Relaxed crystal structures

Y2NiS (Cmcm), relaxed in r2SCAN:
{"group": "Cmcm", "cell": {"a": 3.838, "b": 22.103, "c": 3.94}, "sites": [["Y", "4c", 0, 0.0665, 0.25], ["Y", "4c", 0, 0.3165, 0.25], ["Ni", "4c", 0, 0.4663, 0.25], ["S", "4c", 0, 0.1923, 0.25]]}

Sr3NiAs2S2 (Cmcm), relaxed in r2SCAN:
{"group": "Cmcm", "cell": {"a": 5.278, "b": 30.679, "c": 5.855}, "sites": [["Sr", "4c", 0, 0.9203, 0.25], ["Sr", "4c", 0, 0.2723, 0.25], ["Sr", "4c", 0, 0.6308, 0.25], ["Ni", "4a", 0, 0, 0], ["As", "8g", 0.2635, 0.0381, 0.25], ["S", "4c", 0, 0.3675, 0.25], ["S", "4c", 0, 0.7277, 0.25]]}

K2Sr2NiAs2S2 (Cmcm), relaxed in r2SCAN:
{"group": "Cmcm", "cell": {"a": 6.116, "b": 29.66, "c": 5.836}, "sites": [["K", "4c", 0, 0.8936, 0.25], ["K", "4c", 0, 0.4599, 0.25], ["Sr", "4c", 0, 0.2624, 0.25], ["Sr", "4c", 0, 0.6366, 0.25], ["Ni", "4a", 0, 0, 0], ["As", "8g", 0.195, 0.0477, 0.25], ["S", "4c", 0, 0.3581, 0.25], ["S", "4c", 0, 0.7376, 0.25]]}

K3LiMgNiAs2S2 (P2221), relaxed in r2SCAN:
{"group": "P222_1", "cell": {"a": 6.161, "b": 14.065, "c": 5.673}, "sites": [["K", "2c", 0, 0.7632, 0.25], ["K", "2d", 0.5, 0.9156, 0.25], ["K", "2d", 0.5, 0.295, 0.25], ["Li", "2b", 0.7549, 0.5, 0], ["Mg", "2b", 0.2424, 0.5, 0], ["Ni", "2a", 0.0002, 0, 0], ["As", "4e", 0.1938, 0.1035, 0.2499], ["S", "2c", 0, 0.4071, 0.25], ["S", "2d", 0.5, 0.5916, 0.25]]}

K2Li2BaNiAs2S2 (Pmma), relaxed in r2SCAN:
{"group": "Pmma", "cell": {"a": 5.716, "b": 6.05, "c": 13.699}, "sites": [["K", "2e", 0.25, 0, 0.7312], ["K", "2f", 0.25, 0.5, 0.9092], ["Ba", "2f", 0.25, 0.5, 0.31], ["Li", "4h", 0, 0.229, 0.5], ["Ni", "2a", 0, 0, 0], ["As", "4k", 0.25, 0.1969, 0.1052], ["S", "2e", 0.25, 0, 0.4001], ["S", "2f", 0.25, 0.5, 0.598]]}

K2Li2SrNiAs2S2 (Pmma), relaxed in r2SCAN:
{"group": "Pmma", "cell": {"a": 5.646, "b": 5.949, "c": 13.297}, "sites": [["K", "2e", 0.25, 0, 0.735], ["K", "2f", 0.25, 0.5, 0.9046], ["Sr", "2f", 0.25, 0.5, 0.3115], ["Li", "4h", 0, 0.2281, 0.5], ["Ni", "2a", 0, 0, 0], ["As", "4k", 0.25, 0.1994, 0.1098], ["S", "2e", 0.25, 0, 0.3966], ["S", "2f", 0.25, 0.5, 0.6046]]}

K8Li4Ba3Ni3As6S6 (Pmma), relaxed in r2SCAN:
{"group": "Pmma", "cell": {"a": 6.042, "b": 6.314, "c": 40.099}, "sites": [["K", "2e", 0.25, 0, 0.9309], ["K", "2f", 0.25, 0.5, 0.9678], ["K", "2f", 0.25, 0.5, 0.1007], ["K", "2e", 0.25, 0, 0.1367], ["K", "2e", 0.25, 0, 0.7999], ["K", "2f", 0.25, 0.5, 0.7466], ["K", "2f", 0.25, 0.5, 0.3863], ["K", "2e", 0.25, 0, 0.6147], ["Ba", "2e", 0.25, 0, 0.2708], ["Ba", "2e", 0.25, 0, 0.4591], ["Ba", "2f", 0.25, 0.5, 0.5425], ["Li", "8l", -0.0069, 0.2659, 0.3306], ["Ni", "2a", 0, 0, 0], ["Ni", "4j", -0.0043, 0.5, 0.1701], ["As", "4k", 0.25, 0.1906, 0.0337], ["As", "4k", 0.25, 0.3092, 0.2026], ["As", "4k", 0.25, 0.3102, 0.8644], ["S", "2f", 0.25, 0.5, 0.3013], ["S", "2e", 0.25, 0, 0.7038], ["S", "2f", 0.25, 0.5, 0.6344], ["S", "2e", 0.25, 0, 0.36], ["S", "2f", 0.25, 0.5, 0.4633], ["S", "2e", 0.25, 0, 0.5376]]}

K5Li3BaMgNi2As4S4 (P-1), relaxed in r2SCAN:
{"group": "P-1", "cell": {"a": 5.765, "b": 6.154, "c": 27.249, "alpha": 90.43, "beta": 90.62, "gamma": 89.86}, "sites": [["K", "2i", 0.7519, 0.2575, 0.2624], ["K", "2i", 0.2502, 0.2506, 0.0233], ["K", "2i", 0.7569, 0.7543, 0.1766], ["K", "2i", 0.2527, 0.7526, 0.0848], ["K", "2i", 0.2554, 0.2475, 0.5012], ["Ba", "2i", 0.2594, 0.7622, 0.286], ["Mg", "2i", -0.0051, 0.4937, 0.3827], ["Li", "2i", 0.5001, 0.4902, 0.3836], ["Li", "2i", -0.006, 0.0119, 0.3837], ["Li", "2i", 0.5012, 0.0221, 0.3846], ["Ni", "2i", 0.0037, 0.2542, 0.1319], ["Ni", "2i", 0.5055, 0.2543, 0.1316], ["As", "2i", 0.2583, 0.0614, 0.1835], ["As", "2i", 0.2573, 0.4505, 0.1835], ["As", "2i", 0.7528, 0.0577, 0.079], ["As", "2i", 0.7523, 0.4462, 0.0789], ["S", "2i", 0.2436, 0.2575, 0.3319], ["S", "2i", 0.7589, 0.7408, 0.3268], ["S", "2i", 0.7547, 0.2601, 0.4301], ["S", "2i", 0.2518, 0.7543, 0.4207]]}

K2Li2BaNiAs2S2 (Pmma), relaxed in r2SCANh:
{"group": "Pmma", "cell": {"a": 5.714, "b": 6.053, "c": 13.673}, "sites": [["K", "2e", 0.25, 0, 0.7318], ["K", "2f", 0.25, 0.5, 0.9094], ["Ba", "2f", 0.25, 0.5, 0.3102], ["Li", "4h", 0, 0.2284, 0.5], ["Ni", "2a", 0, 0, 0], ["As", "4k", 0.25, 0.1957, 0.1054], ["S", "2e", 0.25, 0, 0.4001], ["S", "2f", 0.25, 0.5, 0.598]]}

Rb2Li2BaNiAs2S2 (Pmma), relaxed in r2SCANh:
{"group": "Pmma", "cell": {"a": 5.848, "b": 6.148, "c": 13.569}, "sites": [["Rb", "2e", 0.25, 0, 0.7363], ["Rb", "2f", 0.25, 0.5, 0.8993], ["Ba", "2f", 0.25, 0.5, 0.313], ["Li", "4h", 0, 0.2257, 0.5], ["Ni", "2a", 0, 0, 0], ["As", "4k", 0.25, 0.1923, 0.104], ["S", "2e", 0.25, 0, 0.4023], ["S", "2f", 0.25, 0.5, 0.5968]]}

Cs2K3Li3BaMgNi2As4S4 (P-1), relaxed in r2SCANh:
{"group": "P-1", "cell": {"a": 5.87, "b": 6.192, "c": 27.703, "alpha": 90.03, "beta": 90.21, "gamma": 89.75}, "sites": [["Cs", "2i", 0.7506, 0.2449, 0.2546], ["K", "2i", 0.2502, 0.2495, 0.023], ["K", "2i", 0.754, 0.7479, 0.1706], ["K", "2i", 0.2516, 0.7496, 0.0805], ["Cs", "2i", 0.2544, 0.2461, 0.5011], ["Ba", "2i", 0.2602, 0.7568, 0.282], ["Mg", "2i", -0.0078, 0.4882, 0.377], ["Li", "2i", 0.4985, 0.4835, 0.3783], ["Li", "2i", -0.0065, 0.0073, 0.378], ["Li", "2i", 0.5013, 0.0156, 0.379], ["Ni", "2i", -0.0001, 0.2504, 0.127], ["Ni", "2i", 0.504, 0.2505, 0.127], ["As", "2i", 0.2536, 0.0578, 0.177], ["As", "2i", 0.2522, 0.4426, 0.1773], ["As", "2i", 0.7518, 0.0575, 0.076], ["As", "2i", 0.7506, 0.4414, 0.0756], ["S", "2i", 0.2453, 0.2537, 0.3284], ["S", "2i", 0.7595, 0.7385, 0.3227], ["S", "2i", 0.7523, 0.253, 0.4226], ["S", "2i", 0.2481, 0.7465, 0.4131]]}

Cs2K3Li3BaCaNi2As4S4 (P-1), relaxed in r2SCANh:
{"group": "P-1", "cell": {"a": 5.972, "b": 6.35, "c": 27.631, "alpha": 91.82, "beta": 91.05, "gamma": 87.99}, "sites": [["Cs", "2i", 0.7626, 0.2836, 0.2469], ["K", "2i", 0.2514, 0.2533, 0.023], ["K", "2i", 0.7667, 0.774, 0.1682], ["K", "2i", 0.2569, 0.7606, 0.0768], ["Cs", "2i", 0.257, 0.2209, 0.5005], ["Ba", "2i", 0.2825, 0.7888, 0.2765], ["Ca", "2i", -0.0354, 0.5335, 0.3717], ["Li", "2i", 0.4591, 0.4561, 0.3871], ["Li", "2i", 0.0188, 0.0425, 0.3733], ["Li", "2i", 0.5311, 0.028, 0.3722], ["Ni", "2i", 0.0064, 0.2668, 0.1243], ["Ni", "2i", 0.5127, 0.2668, 0.1242], ["As", "2i", 0.269, 0.0844, 0.1728], ["As", "2i", 0.258, 0.4624, 0.1729], ["As", "2i", 0.761, 0.0722, 0.0739], ["As", "2i", 0.7503, 0.4487, 0.0741], ["S", "2i", 0.2598, 0.2686, 0.3258], ["S", "2i", 0.7804, 0.8094, 0.3085], ["S", "2i", 0.7535, 0.2574, 0.4237], ["S", "2i", 0.28, 0.7819, 0.4081]]}

CsK3Li4Ba2Ni2As4S4 (Pmmn), relaxed in r2SCANh:
{"group": "Pmmn", "origin": 2, "cell": {"a": 5.717, "b": 6.053, "c": 27.51}, "sites": [["Cs", "2b", 0.25, 0.75, 0.7359], ["K", "2a", 0.25, 0.25, 0.0232], ["K", "2a", 0.25, 0.25, 0.8243], ["K", "2b", 0.25, 0.75, 0.085], ["Ba", "2b", 0.25, 0.75, 0.2906], ["Ba", "2a", 0.25, 0.25, 0.4999], ["Li", "8g", -0.0059, 0.4895, 0.3865], ["Ni", "4f", -0.0007, 0.25, 0.1313], ["As", "4e", 0.25, 0.0538, 0.1837], ["As", "4e", 0.25, 0.946, 0.9214], ["S", "2a", 0.25, 0.25, 0.3399], ["S", "2a", 0.25, 0.25, 0.664], ["S", "2b", 0.25, 0.75, 0.5617], ["S", "2b", 0.25, 0.75, 0.4319]]}

Cs2K3Li3BaMgNi2As4S4 (P-1), relaxed in r2SCAN:
{"group": "P-1", "cell": {"a": 5.873, "b": 6.195, "c": 27.792, "alpha": 89.95, "beta": 90.19, "gamma": 89.76}, "sites": [["Cs", "2i", 0.7501, 0.2428, 0.2546], ["K", "2i", 0.2503, 0.2492, 0.0229], ["K", "2i", 0.7538, 0.7466, 0.1706], ["K", "2i", 0.2516, 0.7489, 0.081], ["Cs", "2i", 0.2543, 0.247, 0.5012], ["Ba", "2i", 0.2597, 0.7547, 0.2822], ["Mg", "2i", -0.0084, 0.4853, 0.377], ["Li", "2i", 0.4977, 0.4797, 0.3784], ["Li", "2i", -0.0067, 0.0047, 0.3783], ["Li", "2i", 0.5015, 0.0111, 0.3792], ["Ni", "2i", 0.0005, 0.2498, 0.127], ["Ni", "2i", 0.5036, 0.2499, 0.127], ["As", "2i", 0.2535, 0.0557, 0.1771], ["As", "2i", 0.2521, 0.4423, 0.1773], ["As", "2i", 0.7519, 0.0561, 0.0763], ["As", "2i", 0.7507, 0.4418, 0.0759], ["S", "2i", 0.2447, 0.2506, 0.3287], ["S", "2i", 0.759, 0.7356, 0.3231], ["S", "2i", 0.752, 0.2498, 0.4227], ["S", "2i", 0.2475, 0.7428, 0.4132]]}
